Relaxed structures: Pm-3m TiRu(111) on Fm-3m Au(111)

3 cells of TiRu(111) on 7 of Au(111), with [11-2] along [2-31]; the film is strained by +2.5% and +2.5% in the plane and −2.0% along its normal. The learned potential PET-MAD placed the film on the substrate, for up to three pairs of terminations. DFT then relaxed up to 6 Å on each side of the interface, with the rest of the substrate held and the rest of the film rigid, and the same atoms of each slab alone.

The interface (35 Au, 21 Ru and 21 Ti atoms), relaxed in r2SCAN+rVV10:
77
Lattice="-1.4537 7.5535 0 -5.8147 -5.0357 0 0 0 35.84" pbc="T T F"
Au -5.813 -3.36 6.65
Au -4.359 -0.842 6.65
Au -1.452 -0.842 6.65
Au -5.813 1.676 6.65
Au -2.906 1.676 6.65
Au -4.359 4.194 6.65
Au -1.452 4.194 6.65
Au -4.361 -2.522 9.078
Au -5.814 -0.004 9.078
Au -2.907 -0.004 9.078
Au -4.361 2.514 9.078
Au -1.454 2.514 9.078
Au -2.907 5.032 9.078
Au -1.453 7.55 9.078
Au -5.815 -1.679 11.449
Au -2.907 -1.679 11.449
Au -4.361 0.839 11.449
Au -1.454 0.839 11.449
Au -5.815 3.357 11.449
Au -2.907 3.357 11.449
Au -1.454 5.875 11.449
Au -1.604 4.043 13.713
Au -4.462 -0.786 13.803
Au -2.683 1.357 13.791
Au -5.837 1.713 13.754
Au -4.306 4.516 13.781
Au -5.717 -3.403 13.944
Au -2.051 -0.802 15.463
Au -4.022 2.727 15.734
Au -6.169 -0.146 15.884
Au -4.231 -2.398 16.381
Au -1.404 2.044 16.393
Au -6.773 2.479 16.427
Au -2.72 4.73 17.346
Au -4.025 0.529 17.424
Ti -1.595 -0.216 18.186
Ti -6.032 -1.305 18.257
Ti -4.772 3.124 18.259
Ru -3.638 -1.98 19.101
Ru -6.563 1.357 19.073
Ru -2.212 2.22 19.091
Ti -5.605 -3.672 19.933
Ti -4.138 0.536 20.009
Ti -2.683 4.733 19.981
Ru -6.073 -1.154 20.781
Ru -1.706 -0.3 20.765
Ru -4.638 3.056 20.781
Ti -3.656 -1.99 21.679
Ti -6.567 1.379 21.67
Ti -2.194 2.212 21.677
Ru -5.594 -3.664 22.512
Ru -4.138 0.535 22.525
Ru -2.686 4.73 22.52
Ti -6.077 -1.145 23.381
Ti -1.716 -0.306 23.381
Ti -4.624 3.052 23.381
Ru -3.655 -1.984 24.248
Ru -6.562 1.373 24.248
Ru -2.201 2.212 24.248
Ti -5.593 -3.662 25.147
Ti -4.139 0.534 25.147
Ti -2.685 4.731 25.147
Ru -6.077 -1.144 25.98
Ru -1.715 -0.305 25.98
Ru -4.623 3.052 25.98
Ti -3.654 -1.983 26.904
Ti -6.561 1.374 26.904
Ti -2.2 2.214 26.904
Ru -5.593 -3.66 27.667
Ru -4.139 0.536 27.667
Ru -2.685 4.732 27.667
Ti -6.073 -1.143 28.557
Ti -1.712 -0.304 28.557
Ti -4.62 3.053 28.557
Ru -3.655 -1.985 29.177
Ru -6.563 1.372 29.177
Ru -2.202 2.211 29.177

The strained slab of Pm-3m TiRu(111) alone (21 Ru and 21 Ti atoms), relaxed in r2SCAN+rVV10:
42
Lattice="-1.4537 7.5535 0 -5.8147 -5.0357 0 0 0 24" pbc="T T F"
Ti -6.063 -1.148 6.599
Ti -1.702 -0.309 6.599
Ti -4.609 3.048 6.599
Ru -3.64 -1.987 7.403
Ru -6.547 1.37 7.403
Ru -2.186 2.209 7.403
Ti -5.579 -3.665 8.103
Ti -4.125 0.531 8.103
Ti -2.672 4.728 8.103
Ru -6.065 -1.147 9.012
Ru -1.704 -0.308 9.012
Ru -4.611 3.05 9.012
Ti -3.641 -1.986 9.889
Ti -6.548 1.371 9.889
Ti -2.187 2.21 9.889
Ru -5.579 -3.665 10.75
Ru -4.125 0.531 10.75
Ru -2.671 4.728 10.75
Ti -6.063 -1.147 11.607
Ti -1.702 -0.308 11.607
Ti -4.609 3.049 11.607
Ru -3.64 -1.986 12.474
Ru -6.548 1.371 12.474
Ru -2.187 2.21 12.474
Ti -5.578 -3.664 13.372
Ti -4.124 0.532 13.372
Ti -2.671 4.728 13.372
Ru -6.062 -1.147 14.205
Ru -1.701 -0.307 14.205
Ru -4.608 3.05 14.205
Ti -3.639 -1.985 15.129
Ti -6.546 1.372 15.129
Ti -2.185 2.211 15.129
Ru -5.578 -3.663 15.892
Ru -4.125 0.534 15.892
Ru -2.671 4.73 15.892
Ti -6.059 -1.145 16.783
Ti -1.698 -0.306 16.783
Ti -4.605 3.051 16.783
Ru -3.641 -1.987 17.403
Ru -6.548 1.37 17.403
Ru -2.187 2.209 17.403

The interface (35 Au, 21 Ru and 21 Ti atoms), relaxed in r2SCAN+rVV10:
77
Lattice="-1.4537 7.5535 0 -5.8147 -5.0357 0 0 0 35.84" pbc="T T F"
Au -5.813 -3.36 6.635
Au -4.359 -0.842 6.635
Au -1.452 -0.842 6.635
Au -5.813 1.676 6.635
Au -2.906 1.676 6.635
Au -4.359 4.194 6.635
Au -1.452 4.194 6.635
Au -4.361 -2.522 9.062
Au -5.814 -0.004 9.062
Au -2.907 -0.004 9.062
Au -4.361 2.514 9.062
Au -1.454 2.514 9.062
Au -2.907 5.032 9.062
Au -1.453 7.55 9.062
Au -5.815 -1.679 11.434
Au -2.907 -1.679 11.434
Au -4.361 0.839 11.434
Au -1.454 0.839 11.434
Au -5.815 3.357 11.434
Au -2.907 3.357 11.434
Au -1.454 5.875 11.434
Au -4.35 -0.836 13.702
Au -5.893 -3.394 13.787
Au -1.364 -0.889 13.782
Au -5.797 1.781 13.788
Au -2.9 1.697 13.858
Au -4.334 4.196 13.857
Au -1.449 4.194 13.862
Au -4.539 -2.505 16.009
Au -2.802 -0.166 16.008
Au -5.694 0.165 16.012
Au -4.187 2.386 16.407
Au -1.403 2.731 16.405
Au -3.098 4.967 16.41
Au -7.254 2.522 17.023
Ru -2.423 1.015 18.325
Ru -5.165 4.127 18.326
Ru -1.097 4.94 18.325
Ti -6.186 -2.558 18.921
Ti -1.94 -1.567 18.923
Ti -4.922 1.616 18.92
Ru -4.348 -0.834 19.878
Ru -7.255 2.521 19.889
Ru -2.896 3.361 19.956
Ti -2.431 0.888 20.692
Ti -5.271 4.194 20.693
Ti -0.985 5.002 20.692
Ru -6.266 -2.526 21.58
Ru -1.927 -1.648 21.58
Ru -4.857 1.671 21.581
Ti -4.35 -0.835 22.397
Ti -7.258 2.523 22.414
Ti -2.897 3.362 22.403
Ru -6.775 0.005 23.293
Ru -2.414 0.845 23.293
Ru -5.321 4.202 23.293
Ti -6.29 -2.513 24.16
Ti -4.836 1.684 24.16
Ti -3.383 5.88 24.16
Ru -4.353 -0.835 25.034
Ru -7.26 2.522 25.034
Ru -2.899 3.361 25.034
Ti -6.775 0.005 25.923
Ti -2.414 0.844 25.923
Ti -5.322 4.202 25.923
Ru -6.292 -2.514 26.771
Ru -4.839 1.683 26.771
Ru -3.385 5.879 26.771
Ti -5.807 -5.03 27.695
Ti -4.353 -0.833 27.695
Ti -2.9 3.363 27.695
Ru -6.775 0.003 28.356
Ru -2.414 0.843 28.356
Ru -5.321 4.2 28.356
Ti -6.292 -2.511 29.182
Ti -1.931 -1.672 29.182
Ti -4.838 1.685 29.182

The strained slab of Pm-3m TiRu(111) alone (21 Ru and 21 Ti atoms), relaxed in r2SCAN+rVV10:
42
Lattice="-1.4537 7.5535 0 -5.8147 -5.0357 0 0 0 24" pbc="T T F"
Ru -6.76 0.026 6.613
Ru -2.393 0.82 6.613
Ru -5.33 4.191 6.613
Ti -6.285 -2.501 7.277
Ti -4.823 1.681 7.277
Ti -3.375 5.874 7.277
Ru -4.343 -0.837 8.116
Ru -7.25 2.519 8.12
Ru -2.889 3.36 8.114
Ti -6.767 0.008 8.919
Ti -2.402 0.841 8.917
Ti -5.317 4.198 8.917
Ru -6.282 -2.512 9.821
Ru -4.827 1.681 9.822
Ru -3.374 5.877 9.822
Ti -4.344 -0.836 10.671
Ti -7.252 2.522 10.672
Ti -2.891 3.361 10.671
Ru -6.768 0.004 11.549
Ru -2.407 0.843 11.549
Ru -5.314 4.2 11.549
Ti -6.283 -2.514 12.416
Ti -4.829 1.682 12.416
Ti -3.376 5.879 12.416
Ru -4.346 -0.836 13.291
Ru -7.253 2.521 13.291
Ru -2.892 3.36 13.291
Ti -6.768 0.004 14.179
Ti -2.407 0.843 14.179
Ti -5.315 4.2 14.179
Ru -6.285 -2.515 15.027
Ru -4.832 1.681 15.027
Ru -3.378 5.878 15.027
Ti -4.346 -0.835 15.951
Ti -7.254 2.523 15.951
Ti -2.893 3.362 15.951
Ru -6.768 0.002 16.613
Ru -2.407 0.841 16.613
Ru -5.314 4.198 16.613
Ti -6.285 -2.513 17.439
Ti -4.831 1.684 17.439
Ti -3.377 5.88 17.439
